Relaxed structures from a DFT study of these cases:
- tetrakis(dimethylamido)titanium adsorbed on a full inhibitor layer of butanethiol (bound by BuSH + OH* → C4H9S* + H2O; 2.7 per nm²) on amorphous TiO2 with 4.1 OH per nm²
- the reaction O-H* + Ti(NMe2)4 → O-Ti(NMe2)3* + HNMe2 (Ti(NMe2)4 = tetrakis(dimethylamido)titanium) at a full inhibitor layer of butanethiol (bound by BuSH + OH* → C4H9S* + H2O; 2.7 per nm²) on amorphous TiO2 with 4.1 OH per nm²
- the reaction [C4H9S]* + Ti(NMe2)4 → NMe2* + [C4H9S]Ti(NMe2)3 (Ti(NMe2)4 = tetrakis(dimethylamido)titanium) at a full inhibitor layer of butanethiol (bound by BuSH + OH* → C4H9S* + H2O; 2.7 per nm²) on amorphous TiO2 with 4.1 OH per nm²
- tetrakis(dimethylamido)titanium adsorbed on a full inhibitor layer of butanethiol (bound by BuSH + OH* → C4H9S* + H2O; 2.7 per nm²), less one molecule per cell, on amorphous TiO2 with 4.1 OH per nm²
- the reaction O-H* + Ti(NMe2)4 → O-Ti(NMe2)3* + HNMe2 (Ti(NMe2)4 = tetrakis(dimethylamido)titanium) at a full inhibitor layer of butanethiol (bound by BuSH + OH* → C4H9S* + H2O; 2.7 per nm²), less one molecule per cell, on amorphous TiO2 with 4.1 OH per nm²
- the reaction [C4H9S]* + Ti(NMe2)4 → NMe2* + [C4H9S]Ti(NMe2)3 (Ti(NMe2)4 = tetrakis(dimethylamido)titanium) at a full inhibitor layer of butanethiol (bound by BuSH + OH* → C4H9S* + H2O; 2.7 per nm²), less one molecule per cell, on amorphous TiO2 with 4.1 OH per nm²

They can include metastable forms and reference structures, such as a clean host or a free molecule. Learned potentials proposed many of the starting structures, and made any amorphous part.

A molecule (C10H27N3STi), relaxed in r2SCAN+rVV10:
42
C10H27N3STi
C -3.185 -1.833 -2.736
C -2.006 -1.019 -2.222
C -0.872 -0.928 -3.234
C 0.329 -0.124 -2.755
S 1.243 -0.95 -1.394
H -3.597 -1.399 -3.65
H -2.88 -2.856 -2.966
H -3.99 -1.883 -2
H -1.62 -1.459 -1.298
H -2.337 -0.006 -1.964
H -0.542 -1.936 -3.506
H -1.249 -0.461 -4.153
H 0.014 0.874 -2.442
H 1.046 0.003 -3.567
Ti 0.801 0.176 0.619
C 1.773 -1.383 3.042
N 0.887 -1.192 1.919
C -0.042 -2.288 1.741
H 2.368 -2.3 2.93
H 2.453 -0.537 3.136
H 1.209 -1.475 3.981
H -0.683 -2.115 0.872
H -0.687 -2.414 2.622
H 0.486 -3.236 1.569
C 3.53 1.001 0.874
N 2.157 1.428 1.058
C 2.054 2.802 1.488
H 3.571 -0.043 0.555
H 4.103 1.094 1.807
H 4.039 1.599 0.105
H 1.011 3.08 1.636
H 2.583 2.958 2.438
H 2.497 3.491 0.754
C -0.979 2.205 -0.2
N -0.893 1.024 0.632
C -2.143 0.691 1.269
H -0.011 2.426 -0.665
H -1.715 2.083 -1.008
H -1.27 3.089 0.385
H -2.025 -0.188 1.902
H -2.501 1.518 1.899
H -2.927 0.48 0.527

A slab (C20H54N4O72S3Ti37), relaxed in r2SCAN+rVV10 with the first 47 atoms held:
190
Lattice="13 0 0 -6.5 11.2583 0 0 0 30" pbc="T T F"
O 7.145 3.862 6
O -3.152 5.491 6.403
O 4.19 3.112 6.476
O 3.922 0.177 6.751
Ti 8.773 4.061 6.781
O -2.293 8.465 6.923
O 9.6 2.466 7.042
Ti 5.65 3.967 7.07
Ti -2.344 6.75 7.475
Ti 3.905 1.723 7.724
O 5.365 5.664 7.66
Ti -2.189 10.043 7.885
O -0.652 6.258 7.987
Ti 9.406 1.253 8.396
O 8.118 4.448 8.43
O 4.618 8.38 8.356
O 4.009 11.092 8.418
O 5.609 2.754 8.466
O 7.615 0.843 8.588
O 2.293 1.978 8.579
O -0.467 9.516 8.633
O -3.709 9.711 8.83
Ti 5.281 6.845 9.042
O 4.681 0.531 9.054
O -3.212 6.684 9.059
O 7.301 7.459 9.077
O 1.489 4.777 9.332
O 6.505 10.214 9.357
Ti 4.756 9.804 9.48
Ti 6.247 1.338 9.596
Ti 8.244 5.801 9.605
Ti 0.101 5.889 9.558
Ti -5.105 9.102 9.731
O 9.809 2.031 9.945
O 3.756 6.204 9.909
Ti 1.299 1.832 10.098
Ti 0.307 9.35 10.187
O 2.165 9.78 10.227
O -0.526 1.768 10.281
O 6.402 5.481 10.282
O 0.693 7.411 10.531
Ti 2.87 4.807 10.566
O -1.097 5.112 10.661
O 4.293 3.589 10.766
O 5.373 8.192 10.752
O -0.17 11.157 10.923
O 1.778 0.325 10.963
O 6.783 2.578 11.079
Ti 10.992 1.42 11.195
O 8.912 5.037 11.154
O 4.38 10.731 11.247
O 1.795 3.1 11.318
O -1.349 8.966 11.333
O -4.43 8.741 11.436
Ti 5.797 4.275 11.465
Ti -2.441 4.93 11.835
Ti 2.685 10.125 11.934
O 1.958 5.518 12.109
O 8.79 0.694 12.205
O 10.7 3.037 12.173
Ti 1.545 7.321 12.274
Ti -2.878 8.564 12.296
O 4.68 5.618 12.353
Ti 5.118 7.534 12.398
O 3.149 8.168 12.361
O 0.953 9.342 12.439
O -2.431 6.762 12.5
Ti 2.204 0.115 12.729
Ti 7.461 1.84 12.673
Ti -0.73 10.402 12.664
O -2.684 10.546 12.744
O 6.833 6.983 12.979
O 11.958 1.175 13.075
Ti 1.912 3.461 13.193
O 6.308 3.932 13.342
O 6.245 0.768 13.446
O 5.582 9.068 13.398
O 2.332 1.703 13.498
O -5.487 10.406 13.721
O -2.099 4.768 13.772
O 0.532 6.941 13.849
Ti -1.421 2.983 13.89
H 0.238 6.02 13.943
O 0.309 3.616 13.97
O -3.713 8.196 14.049
Ti 7.345 8.35 14.025
Ti 5.563 10.861 14
O 8.358 2.624 14.114
O 3.219 4.147 14.242
Ti 4.765 5.085 14.215
O -1.022 9.345 14.18
O 3.653 10.547 14.173
Ti -2.851 6.448 14.399
O 4.434 6.847 14.548
H 7.121 0.317 14.97
Ti 7.493 4.225 15.015
O 8.639 5.601 14.991
H 4.688 2.056 15.323
Ti -0.242 8.254 15.347
O 10.726 2.451 15.368
O -1.551 6.877 15.509
O 1.499 8.896 15.475
O 7.902 0.326 15.553
O 5.977 4.95 15.643
O 6.739 7.973 15.642
H 2.193 1.646 15.71
Ti 2.815 10.075 15.721
Ti 9.013 1.9 15.795
H 1.908 6.33 15.762
H -4.72 10.362 15.976
H -2.501 11.095 16.035
S 12.717 0.334 16.13
Ti 5.017 7.452 16.277
C 4.747 1.822 16.391
O 8.105 3.229 16.517
H -0.012 5.105 16.53
O 4.094 8.954 16.485
C 2.344 1.087 16.633
H 5.781 1.573 16.636
H 1.348 3.993 16.569
C -5.087 11.141 16.645
C 3.81 0.669 16.725
C 1.863 6.068 16.821
O 9.771 0.393 16.926
H 4.476 2.73 16.935
C 0.932 4.886 17.048
H 10.726 0.432 17.126
S 3.589 5.707 17.293
H 1.532 6.942 17.39
H -3.121 8.91 17.412
H 2.094 1.765 17.456
S -0.715 8.97 17.522
H 7.625 6.184 17.587
H -2.423 7.297 17.59
H -5.174 10.713 17.644
H 4.03 0.281 17.724
H 7.473 8.56 17.836
C -2.375 8.322 17.957
H 6.307 5.14 18.116
H -0.035 2.563 18.224
H -1.335 3.745 18.204
N 5.883 7.223 18.208
C 6.812 6.085 18.318
H 5.991 9.328 18.427
C 0.628 4.611 18.513
C 6.631 8.447 18.526
H 2.006 9.353 18.527
C -0.387 3.489 18.686
H 4.698 3.76 18.843
H 3.751 9.447 18.825
H 1.559 4.376 19.043
H 0.241 5.531 18.967
H 7.26 6.047 19.317
C 2.791 9.204 19.285
C -2.64 8.368 19.454
H -3.638 10.266 19.503
Ti 4.308 6.748 19.628
H -3.553 7.788 19.645
H 7.013 8.407 19.551
H -0.59 3.286 19.74
N 2.776 7.851 19.79
H -1.917 10.358 19.823
H 3.438 3.053 19.855
C 4.33 3.701 19.864
H -1.831 7.849 19.982
H 0.685 7.784 19.955
C -2.815 9.766 20.029
H 2.601 9.933 20.087
N 4.027 5.011 20.393
H 5.091 3.194 20.478
C 1.581 7.572 20.555
H 1.55 6.526 20.858
N 5.334 7.429 21.138
H 4.453 9.332 21.255
H 6.39 5.637 21.428
H 1.533 8.203 21.456
C -3.096 9.745 21.524
H 7.385 7.099 21.584
H 6.196 9.318 21.567
C 5.258 8.754 21.706
H -3.999 9.169 21.745
H 2.63 4.364 21.835
C 3.578 4.919 21.768
C 6.386 6.672 21.777
H -3.239 10.751 21.922
H -2.27 9.283 22.071
H 3.424 5.91 22.197
H 4.312 4.39 22.394
H 5.078 8.711 22.792
H 6.258 6.662 22.871

A slab (C20H54N4O72S3Ti37), relaxed in r2SCAN+rVV10 with the first 47 atoms held:
190
Lattice="13 0 0 -6.5 11.2583 0 0 0 30" pbc="T T F"
O 7.145 3.862 6
O -3.152 5.491 6.403
O 4.19 3.112 6.476
O 3.922 0.177 6.751
Ti 8.773 4.061 6.781
O -2.293 8.465 6.923
O 9.6 2.466 7.042
Ti 5.65 3.967 7.07
Ti -2.344 6.75 7.475
Ti 3.905 1.723 7.724
O 5.365 5.664 7.66
Ti -2.189 10.043 7.885
O -0.652 6.258 7.987
Ti 9.406 1.253 8.396
O 8.118 4.448 8.43
O 4.618 8.38 8.356
O 4.009 11.092 8.418
O 5.609 2.754 8.466
O 7.615 0.843 8.588
O 2.293 1.978 8.579
O -0.467 9.516 8.633
O -3.709 9.711 8.83
Ti 5.281 6.845 9.042
O 4.681 0.531 9.054
O -3.212 6.684 9.059
O 7.301 7.459 9.077
O 1.489 4.777 9.332
O 6.505 10.214 9.357
Ti 4.756 9.804 9.48
Ti 6.247 1.338 9.596
Ti 8.244 5.801 9.605
Ti 0.101 5.889 9.558
Ti -5.105 9.102 9.731
O 9.809 2.031 9.945
O 3.756 6.204 9.909
Ti 1.299 1.832 10.098
Ti 0.307 9.35 10.187
O 2.165 9.78 10.227
O -0.526 1.768 10.281
O 6.402 5.481 10.282
O 0.693 7.411 10.531
Ti 2.87 4.807 10.566
O -1.097 5.112 10.661
O 4.293 3.589 10.766
O 5.373 8.192 10.752
O -0.17 11.157 10.923
O 1.778 0.325 10.963
O 6.784 2.581 11.078
Ti 10.991 1.419 11.195
O 8.913 5.035 11.154
O 4.382 10.731 11.247
O 1.792 3.097 11.325
O -1.344 8.965 11.337
O -4.436 8.738 11.435
Ti 5.796 4.276 11.467
Ti -2.44 4.927 11.834
Ti 2.686 10.122 11.934
O 1.954 5.519 12.106
O 8.795 0.692 12.204
O 10.702 3.037 12.175
Ti 1.545 7.318 12.278
Ti -2.881 8.563 12.287
O 4.677 5.616 12.351
Ti 5.118 7.531 12.397
O 3.148 8.165 12.357
O 0.955 9.344 12.442
O -2.43 6.761 12.494
Ti 2.209 0.118 12.729
Ti 7.464 1.837 12.667
Ti -0.727 10.402 12.667
O -2.684 10.536 12.748
O 6.838 6.982 12.972
O 11.959 1.175 13.074
Ti 1.91 3.453 13.202
O 6.303 3.938 13.346
O 6.242 0.774 13.439
O 5.588 9.071 13.387
O 2.338 1.7 13.511
O -5.486 10.41 13.71
O -2.087 4.771 13.772
Ti -1.42 2.982 13.893
H 0.224 6.028 13.941
O 0.539 6.944 13.859
O 0.313 3.609 13.998
O -3.709 8.2 14.039
Ti 7.349 8.353 14.01
Ti 5.56 10.86 13.994
O 8.355 2.622 14.111
O 3.217 4.152 14.236
Ti 4.764 5.093 14.219
O -0.989 9.376 14.204
O 3.653 10.534 14.171
Ti -2.852 6.451 14.391
O 4.451 6.865 14.524
H 7.121 0.301 14.958
Ti 7.493 4.225 15.014
O 8.644 5.595 14.987
H 4.648 2.074 15.268
O 10.72 2.439 15.362
Ti -0.232 8.257 15.357
O 7.905 0.308 15.538
O -1.563 6.903 15.498
O 1.522 8.853 15.52
O 5.987 4.97 15.64
O 6.748 7.981 15.631
Ti 2.821 10.06 15.724
H 2.161 1.675 15.769
Ti 9.007 1.889 15.789
H -4.723 10.354 15.928
H -2.523 11.094 15.914
H 1.631 5.837 15.955
S 12.722 0.329 16.124
C 4.74 1.805 16.324
Ti 5.027 7.457 16.258
H 5.783 1.554 16.532
O 8.1 3.219 16.513
O 4.117 8.961 16.488
C 3.819 0.636 16.649
C 2.351 1.056 16.645
H -0.68 4.756 16.563
C -5.084 11.112 16.622
O 9.765 0.383 16.925
H 4.483 2.692 16.907
C 1.828 5.857 17.031
H 10.719 0.422 17.129
S 3.628 5.67 17.244
H 1.471 3.762 17.304
H 1.519 6.822 17.438
H -3.119 8.987 17.396
H 2.135 1.675 17.522
S -0.714 8.975 17.528
H 4.086 0.204 17.618
C -0.396 4.787 17.62
H 7.642 6.183 17.561
H -2.473 7.354 17.575
H -5.169 10.652 17.606
C 1.121 4.705 17.734
C -2.395 8.376 17.946
H 7.471 8.553 17.853
H -0.787 2.688 17.98
H -0.738 5.76 17.992
H 6.341 5.123 18.106
N 5.888 7.2 18.189
H 10.818 3.733 18.265
C 6.835 6.077 18.297
C -1.097 3.662 18.369
H 5.968 9.306 18.409
C 6.615 8.433 18.524
H 1.989 9.194 18.467
H 4.711 3.674 18.781
H 1.418 4.699 18.79
H 3.705 9.351 18.885
H 7.291 6.052 19.293
C 2.727 9.057 19.273
H -0.859 3.691 19.436
C -2.666 8.43 19.442
H -3.588 10.367 19.484
Ti 4.32 6.661 19.599
H -3.6 7.884 19.629
H 6.973 8.397 19.557
H 3.386 2.997 19.728
H 0.654 7.431 19.692
N 2.74 7.691 19.745
C 4.304 3.604 19.786
H -1.866 10.389 19.811
H -1.878 7.882 19.972
C -2.788 9.835 20.014
H 2.454 9.756 20.078
N 4.038 4.913 20.339
H 5.02 3.051 20.413
C 1.499 7.316 20.385
H 1.536 6.279 20.716
N 5.318 7.351 21.122
H 1.295 7.955 21.258
H 4.361 9.213 21.277
H 6.428 5.589 21.383
C -3.078 9.831 21.508
H 7.38 7.077 21.562
H 6.105 9.266 21.58
C 3.602 4.809 21.718
C 6.394 6.617 21.747
C 5.192 8.661 21.714
H -4.01 9.301 21.726
H 2.664 4.239 21.791
H -3.171 10.844 21.903
H -2.279 9.329 22.058
H 3.438 5.796 22.15
H 4.347 4.285 22.336
H 6.267 6.586 22.841
H 5.021 8.591 22.799

A slab (C12H30O72S3Ti36), relaxed in r2SCAN+rVV10 with the first 47 atoms held:
153
Lattice="13 0 0 -6.5 11.2583 0 0 0 27.5" pbc="T T F"
O 7.145 3.862 6
O -3.152 5.491 6.403
O 4.19 3.112 6.476
O 3.922 0.177 6.751
Ti 8.773 4.061 6.781
O -2.293 8.465 6.923
O 9.6 2.466 7.042
Ti 5.65 3.967 7.069
Ti -2.344 6.75 7.476
Ti 3.905 1.723 7.724
O 5.365 5.664 7.66
Ti -2.189 10.043 7.885
O -0.652 6.258 7.987
Ti 9.406 1.253 8.396
O 8.118 4.448 8.43
O 4.618 8.38 8.356
O 4.009 11.092 8.418
O 5.609 2.754 8.466
O 7.615 0.843 8.588
O 2.293 1.978 8.579
O -0.467 9.516 8.633
O -3.709 9.711 8.83
Ti 5.281 6.845 9.042
O 4.681 0.531 9.054
O -3.212 6.684 9.059
O 7.301 7.459 9.077
O 1.489 4.777 9.332
O 6.505 10.214 9.357
Ti 4.756 9.804 9.48
Ti 6.247 1.338 9.596
Ti 8.244 5.801 9.605
Ti 0.101 5.889 9.558
Ti -5.105 9.102 9.731
O 9.809 2.031 9.945
O 3.756 6.204 9.909
Ti 1.299 1.832 10.098
Ti 0.307 9.35 10.187
O 2.165 9.78 10.227
O -0.526 1.768 10.281
O 6.402 5.481 10.282
O 0.693 7.411 10.531
Ti 2.87 4.807 10.566
O -1.097 5.112 10.661
O 4.293 3.589 10.766
O 5.373 8.192 10.752
O -0.17 11.157 10.923
O 1.778 0.325 10.963
O 6.784 2.577 11.076
Ti 10.989 1.422 11.198
O 8.912 5.053 11.161
O 1.81 3.078 11.343
O -1.365 8.974 11.311
O 4.384 10.724 11.259
Ti 5.802 4.263 11.45
O -4.406 8.725 11.425
Ti -2.441 4.94 11.842
Ti 2.673 10.129 11.941
O 1.961 5.523 12.099
O 8.777 0.705 12.189
O 10.691 3.046 12.166
O 4.67 5.614 12.337
Ti 1.53 7.305 12.289
O 3.137 8.158 12.347
Ti -2.862 8.564 12.314
Ti 5.079 7.528 12.381
O 0.945 9.346 12.44
O -2.414 6.764 12.527
Ti 2.17 0.083 12.721
Ti 7.447 1.833 12.677
Ti -0.739 10.397 12.655
O -2.703 10.56 12.743
O 6.802 6.96 13.001
O 11.926 1.18 13.061
Ti 1.893 3.385 13.219
O 6.28 3.913 13.331
O 6.224 0.759 13.452
O 5.502 8.985 13.496
O 2.213 1.634 13.586
O -5.567 10.333 13.605
O -2.134 4.758 13.785
Ti -1.446 2.977 13.893
O 0.547 6.902 13.876
O 0.286 3.63 13.957
H 0.283 5.972 13.977
Ti 7.323 8.313 14.039
Ti 5.512 10.837 13.955
O 8.333 2.635 14.113
O -3.752 8.18 14.055
O -1.086 9.251 14.09
O 3.595 10.549 14.11
O 3.239 4.05 14.249
Ti 4.745 5.024 14.169
Ti -2.867 6.438 14.423
O 4.287 6.771 14.565
H 7.075 0.341 14.969
Ti 7.461 4.226 15.033
O 8.603 5.597 14.986
Ti -0.281 8.242 15.333
O 10.697 2.446 15.365
O 1.461 8.881 15.448
O 7.864 0.337 15.541
O -1.581 6.866 15.549
H 3.935 0.808 15.554
O 5.915 4.946 15.619
H -4.598 10.668 15.597
O 6.758 7.954 15.707
Ti 2.77 10.074 15.678
Ti 8.984 1.898 15.796
S 12.723 0.304 16.043
Ti 5.007 7.503 16.102
H 1.927 1.993 16.218
H 0.331 4.386 16.349
O 4.069 8.996 16.409
O 8.066 3.224 16.514
C -5.044 11.158 16.462
C 3.745 0.917 16.629
H 1.859 6.435 16.738
C 2.249 1.149 16.834
H 4.339 3.006 16.757
O 9.745 0.377 16.891
H 5.659 1.859 17.018
H 10.689 0.397 17.126
H -2.456 11.228 17.085
C 4.597 2.04 17.197
H -3.131 8.951 17.333
H -5.072 10.432 17.277
C 0.268 4.277 17.434
S -0.726 9.133 17.427
H 0.097 3.22 17.646
H 2.405 4.232 17.759
H -0.61 4.836 17.768
C 1.741 6.28 17.82
H -2.368 7.427 17.783
H 2.044 1.426 17.874
S 4.541 6.253 17.975
C -2.362 8.501 17.967
C 1.533 4.799 18.102
H 0.842 6.833 18.12
H 4.461 2.129 18.278
H 2.922 7.995 18.417
C 2.921 6.913 18.543
H 1.472 4.65 19.186
H -3.552 10.721 19.195
C -2.617 8.801 19.438
H -1.822 10.797 19.462
H 2.873 6.695 19.613
H -3.546 8.291 19.721
C -2.734 10.281 19.777
H -1.819 8.349 20.038
C -2.976 10.516 21.261
H 3.436 0.321 21.487
H -3.895 10.026 21.593
H -2.154 10.116 21.858

A slab (C12H30O72S3Ti36), relaxed in r2SCAN+rVV10 with the first 47 atoms held:
153
Lattice="13 0 0 -6.5 11.2583 0 0 0 27.5" pbc="T T F"
O 7.145 3.862 6
O -3.152 5.491 6.403
O 4.19 3.112 6.476
O 3.922 0.177 6.751
Ti 8.773 4.061 6.781
O -2.293 8.465 6.923
O 9.6 2.466 7.042
Ti 5.65 3.967 7.069
Ti -2.344 6.75 7.476
Ti 3.905 1.723 7.724
O 5.365 5.664 7.66
Ti -2.189 10.043 7.885
O -0.652 6.258 7.987
Ti 9.406 1.253 8.396
O 8.118 4.448 8.43
O 4.618 8.38 8.356
O 4.009 11.092 8.418
O 5.609 2.754 8.466
O 7.615 0.843 8.588
O 2.293 1.978 8.579
O -0.467 9.516 8.633
O -3.709 9.711 8.83
Ti 5.281 6.845 9.042
O 4.681 0.531 9.054
O -3.212 6.684 9.059
O 7.301 7.459 9.077
O 1.489 4.777 9.332
O 6.505 10.214 9.357
Ti 4.756 9.804 9.48
Ti 6.247 1.338 9.596
Ti 8.244 5.801 9.605
Ti 0.101 5.889 9.558
Ti -5.105 9.102 9.731
O 9.809 2.031 9.945
O 3.756 6.204 9.909
Ti 1.299 1.832 10.098
Ti 0.307 9.35 10.187
O 2.165 9.78 10.227
O -0.526 1.768 10.281
O 6.402 5.481 10.282
O 0.693 7.411 10.531
Ti 2.87 4.807 10.566
O -1.097 5.112 10.661
O 4.293 3.589 10.766
O 5.373 8.192 10.752
O -0.17 11.157 10.923
O 1.778 0.325 10.963
O 6.785 2.575 11.075
Ti 10.99 1.417 11.197
O 8.903 5.038 11.155
O 1.804 3.085 11.336
O -1.365 8.977 11.307
O 4.385 10.719 11.26
O -4.404 8.74 11.428
Ti 5.803 4.264 11.453
Ti -2.449 4.935 11.833
Ti 2.673 10.128 11.938
O 1.96 5.519 12.103
O 8.789 0.704 12.197
O 10.696 3.04 12.158
Ti 1.534 7.308 12.289
Ti -2.858 8.57 12.317
O 4.68 5.621 12.353
Ti 5.09 7.531 12.382
O 3.142 8.16 12.363
O 0.949 9.348 12.442
O -2.435 6.763 12.512
Ti -0.741 10.405 12.648
Ti 2.17 0.1 12.724
Ti 7.458 1.841 12.679
O -2.699 10.581 12.735
O 6.813 6.977 13.002
O 11.929 1.178 13.072
Ti 1.877 3.414 13.21
O 6.296 3.91 13.324
O 6.247 0.755 13.449
O 5.508 8.996 13.493
O 2.197 1.659 13.574
O -5.555 10.353 13.636
O -2.172 4.748 13.772
Ti -1.45 2.979 13.889
O 0.562 6.923 13.878
O 0.271 3.652 13.958
H 0.285 5.997 13.982
Ti 7.328 8.334 14.041
Ti 5.518 10.842 13.979
O 8.34 2.627 14.126
O -3.751 8.19 14.055
O -1.107 9.237 14.063
O 3.227 4.066 14.242
Ti 4.751 5.014 14.187
O 3.608 10.547 14.16
Ti -2.892 6.429 14.405
O 4.321 6.753 14.625
H 7.088 0.345 14.976
Ti 7.467 4.204 15.044
O 8.575 5.605 14.997
H 4.221 1.945 15.315
Ti -0.319 8.257 15.34
O 10.708 2.451 15.372
O -1.578 6.838 15.496
O 1.411 8.903 15.52
H 4.285 0.206 15.63
O 7.872 0.341 15.554
O 5.896 4.844 15.643
H -4.489 11.005 15.613
O 6.766 7.982 15.712
Ti 2.754 10.075 15.716
Ti 9.004 1.895 15.81
S 12.712 0.262 16.089
C 4.423 1.193 16.081
Ti 5.029 7.534 16.144
H 1.841 2.203 16.228
H 0.531 5.1 16.25
H 5.473 1.263 16.372
C 1.49 0.102 16.501
O 8.095 3.22 16.531
O 4.035 8.986 16.47
H -3.313 8.865 16.763
O 9.746 0.374 16.919
C 2.035 1.44 16.988
H 2.055 6.968 17.075
H 10.688 0.386 17.163
C 3.533 1.402 17.299
H 0.144 3.755 17.311
C 0.41 4.813 17.299
H -4.934 10.594 17.274
S -0.995 9.112 17.388
H -2.675 7.409 17.522
H 2.528 4.561 17.629
C -2.711 8.497 17.599
H -0.435 5.381 17.696
H 3.797 2.353 17.773
H 1.483 1.741 17.884
H 3.742 0.623 18.04
C 1.686 5.1 18.078
S 4.784 6.294 18.06
C 1.994 6.591 18.104
H 7.662 8.618 18.188
H 1.157 7.125 18.571
C 3.266 6.976 18.843
H 3.367 8.059 18.908
C -3.331 8.907 18.923
H 8.308 7.24 19.033
H -3.365 9.999 19.003
H 1.592 4.731 19.106
C -4.74 8.334 19.061
H -2.702 8.559 19.748
H 3.261 6.571 19.858
C 7.561 8.79 20.333
H 6.564 8.354 20.41
H -5.544 9.878 20.353
H -4.872 8.499 21.221

A slab (C20H54N4O72S3Ti37), relaxed in r2SCAN+rVV10 with the first 47 atoms held:
190
Lattice="13 0 0 -6.5 11.2583 0 0 0 30" pbc="T T F"
O 7.145 3.862 6
O -3.152 5.491 6.403
O 4.19 3.112 6.476
O 3.922 0.177 6.751
Ti 8.773 4.061 6.781
O -2.293 8.465 6.923
O 9.6 2.466 7.042
Ti 5.65 3.967 7.07
Ti -2.344 6.75 7.475
Ti 3.905 1.723 7.724
O 5.365 5.664 7.66
Ti -2.189 10.043 7.885
O -0.652 6.258 7.987
Ti 9.406 1.253 8.396
O 8.118 4.448 8.43
O 4.618 8.38 8.356
O 4.009 11.092 8.418
O 5.609 2.754 8.466
O 7.615 0.843 8.588
O 2.293 1.978 8.579
O -0.467 9.516 8.633
O -3.709 9.711 8.83
Ti 5.281 6.845 9.042
O 4.681 0.531 9.054
O -3.212 6.684 9.059
O 7.301 7.459 9.077
O 1.489 4.777 9.332
O 6.505 10.214 9.357
Ti 4.756 9.804 9.48
Ti 6.247 1.338 9.596
Ti 8.244 5.801 9.605
Ti 0.101 5.889 9.558
Ti -5.105 9.102 9.731
O 9.809 2.031 9.945
O 3.756 6.204 9.909
Ti 1.299 1.832 10.098
Ti 0.307 9.35 10.187
O 2.165 9.78 10.227
O -0.526 1.768 10.281
O 6.402 5.481 10.282
O 0.693 7.411 10.531
Ti 2.87 4.807 10.566
O -1.097 5.112 10.661
O 4.293 3.589 10.766
O 5.373 8.192 10.752
O -0.17 11.157 10.923
O 1.778 0.325 10.963
O 6.8 2.581 11.074
Ti 10.988 1.4 11.19
O 8.898 5.037 11.156
O 1.802 3.085 11.338
O -1.35 8.97 11.334
O 4.392 10.7 11.262
O -4.392 8.741 11.424
Ti 5.809 4.251 11.452
Ti -2.453 4.937 11.83
Ti 2.666 10.144 11.932
O 10.696 3.034 12.123
O 1.962 5.529 12.102
O 8.829 0.708 12.208
Ti 1.548 7.317 12.278
Ti -2.854 8.566 12.322
O 4.682 5.647 12.373
Ti 5.089 7.542 12.374
O 3.156 8.167 12.372
O 0.961 9.353 12.448
O -2.447 6.759 12.512
Ti 2.176 0.08 12.72
Ti 7.508 1.888 12.712
Ti -0.722 10.421 12.669
O -2.684 10.569 12.76
O 11.956 1.156 13.05
O 6.813 6.976 13.034
Ti 1.868 3.39 13.214
O 6.275 3.892 13.308
O 6.304 0.762 13.453
O 5.501 8.992 13.505
O 2.204 1.637 13.574
O -5.545 10.328 13.624
Ti -1.47 2.953 13.84
O -2.178 4.732 13.761
O 0.567 6.974 13.867
O 0.263 3.614 13.964
H 0.304 6.048 13.998
Ti 5.513 10.835 13.99
O 8.367 2.66 14.134
O -3.759 8.179 14.068
Ti 7.322 8.33 14.065
O -1.042 9.287 14.127
Ti 4.721 5.026 14.198
O 3.203 4.056 14.252
O 3.654 10.56 14.283
Ti -2.901 6.411 14.413
O 4.264 6.733 14.758
H 7.209 0.445 14.908
Ti 7.445 4.175 15.022
O 8.61 5.566 15.072
H 4.252 1.881 15.245
O 10.684 2.356 15.273
Ti -0.275 8.257 15.369
O -1.559 6.821 15.466
H -4.41 10.986 15.547
O 7.918 0.401 15.579
O 5.857 4.827 15.62
H 4.415 0.167 15.653
O 6.734 7.988 15.75
O 1.402 8.962 15.698
Ti 2.783 10.153 15.853
C 4.499 1.182 16.047
Ti 9.06 1.917 16.038
H 1.433 6.211 16.027
S 12.778 0.164 16.119
H 1.915 2.166 16.138
H 0.779 4.58 16.159
Ti 5.036 7.52 16.236
H 5.546 1.336 16.318
C 1.578 0.069 16.446
O 7.852 3.168 16.508
O 4.037 8.96 16.6
C 1.058 5.463 16.735
C 2.104 1.42 16.916
H -1.359 3.92 16.853
H -3.415 8.671 16.915
O 9.725 0.358 17.067
H 3.058 4.856 17.225
H 0.159 5.859 17.215
H -4.784 10.563 17.217
C 3.597 1.405 17.254
H -0.893 2.313 17.39
H -2.693 7.174 17.495
S -1.08 8.941 17.458
H 9.584 4.923 17.642
H 3.844 2.369 17.713
C -1.429 3.217 17.688
C 2.15 5.179 17.747
C -2.752 8.249 17.675
H 1.536 1.739 17.797
H 2.461 7.303 17.937
H 3.797 0.636 18.012
N 10.168 2.932 17.994
H 6.489 0.196 18.102
H 5.021 10.606 18.063
S 5.251 6.307 18.236
C 9.517 4.165 18.431
H 1.865 4.352 18.409
H 1.343 10.359 18.37
H -0.926 3.688 18.543
H 8.463 4.008 18.638
C 2.456 6.417 18.582
H 7.612 8.388 18.581
C 0.744 11.146 18.832
Ti 9.898 1.21 18.918
H 8.344 6.851 18.908
N 4.869 10.856 19.045
C -3.291 8.509 19.072
H 0.02 0.901 19.153
H 6.572 2.493 19.226
C 8.326 7.891 19.249
H 3.394 9.37 19.24
N 8.058 1.002 19.261
H 10.016 4.557 19.327
C 3.777 6.326 19.323
H 1.648 6.577 19.307
H -3.329 9.588 19.27
H 6.91 10.454 19.453
C 6.166 11.239 19.618
H 5.025 8.848 19.681
C 4.316 9.68 19.731
H 0.217 10.695 19.683
H -2.597 8.087 19.808
C 7.256 2.006 19.935
H 3.836 5.387 19.881
H 3.882 7.137 20.045
H -1.094 3.094 20.338
H 7.891 2.769 20.384
H 12.55 0.148 20.688
H 6.65 1.547 20.727
N 10.332 1.751 20.746
C 7.83 7.937 20.686
H 6.833 7.499 20.769
H 4.112 9.929 20.773
H 7.786 8.962 21.066
C 11.36 2.67 21.18
H 8.497 7.376 21.345
H 8.916 0.459 21.61
H -0.906 2.182 21.84
H 10.929 3.505 21.753
C 9.715 1.138 21.906
H 10.448 0.572 22.503
H 9.289 1.9 22.576
